Relaxed surfaces of Y3As2Te (P-3m1)

Miller indices refer to the conventional cell with roughly a = 4.2 Å, c = 10.4 Å. A slab's termination, or an adsorbate's site, needn't be the most stable one. Unless it was free, the lattice is the bulk crystal's, which may come from another functional.

A (10-12) slab (10 As, 5 Te and 15 Y atoms), relaxed in r2SCAN:
30
Lattice="4.1773 0 0 0 12.672 0 0 0 27.521" pbc="T T F"
Te 0 4.283 7.607
As 0 12.663 7.741
As 0 8.558 7.8
Y 2.089 1.899 7.868
Y 2.089 10.572 8.007
Y 2.089 6.66 8.056
Y 0 12.515 10.674
Te 2.089 2.213 10.809
As 2.089 6.484 10.829
Y 0 8.544 10.825
As 2.089 10.589 10.798
Y 0 4.57 10.905
Y 2.089 10.454 13.618
Te 0 0.139 13.76
As 0 4.425 13.764
Y 2.089 6.475 13.76
As 0 8.525 13.757
Y 2.089 2.497 13.903
Y 0 8.381 16.616
As 2.089 2.362 16.723
Y 0 4.407 16.696
As 2.089 6.466 16.692
Te 2.089 10.737 16.712
Y 0 0.436 16.847
Y 2.089 2.379 19.514
Y 2.089 6.291 19.465
As 0 4.393 19.721
Y 2.089 11.052 19.653
As 0 0.287 19.78
Te 0 8.668 19.914

A (10-13) slab (20 As, 10 Te and 30 Y atoms), relaxed in r2SCAN:
60
Lattice="8.3546 0 0 2.0886 15.0338 0 0 0 27.817" pbc="T T F"
Te 8.355 3.957 7.482
Y 1.949 6.055 8.406
Y 6.407 6.055 8.405
As 4.178 7.818 8.475
As 8.354 7.975 8.59
Y 2.125 9.811 9.154
Y 6.23 9.812 9.155
As 4.175 11.873 9.249
As 8.357 11.858 9.247
Y 2.083 13.712 9.736
Y 6.272 13.696 9.75
Te 2.114 1.015 9.919
Te 6.241 1.018 9.917
Y 8.356 3.274 10.586
Y 4.177 3.206 10.827
As 2.1 5.172 11.041
As 6.255 5.172 11.041
Y 4.178 7.193 11.472
Y 8.354 7.224 11.502
As 2.096 9.209 11.898
As 6.259 9.21 11.898
Y 4.176 11.139 12.094
Y 8.355 11.14 12.08
Te 2.088 13.415 12.673
Te 6.267 13.416 12.688
Y 2.072 0.678 13.146
Y 6.283 0.677 13.146
As 8.355 2.587 13.438
As 4.177 2.572 13.502
Y 2.089 4.588 13.908
Y 6.266 4.588 13.908
As 8.354 6.603 14.315
As 4.177 6.588 14.379
Y 2.105 8.497 14.671
Y 6.249 8.498 14.671
Te 4.178 10.794 15.144
Te 8.354 10.793 15.128
Y 2.089 13.07 15.723
Y 6.265 13.069 15.737
As 4.17 15 15.919
As 8.361 14.999 15.919
Y 4.177 1.951 16.315
Y 8.354 1.982 16.345
As 2.077 4.003 16.776
As 6.277 4.003 16.776
Y 8.355 5.97 16.99
Y 4.176 5.901 17.231
Te 2.064 8.16 17.898
Te 6.29 8.157 17.9
Y 4.183 10.497 18.081
Y 8.349 10.513 18.067
As 2.091 12.336 18.568
As 6.263 12.351 18.57
Y 4.141 14.398 18.663
Y 8.391 14.397 18.662
As 4.177 1.2 19.227
As 8.354 1.357 19.342
Y 2.229 3.12 19.411
Y 6.125 3.12 19.412
Te 4.177 5.218 20.335
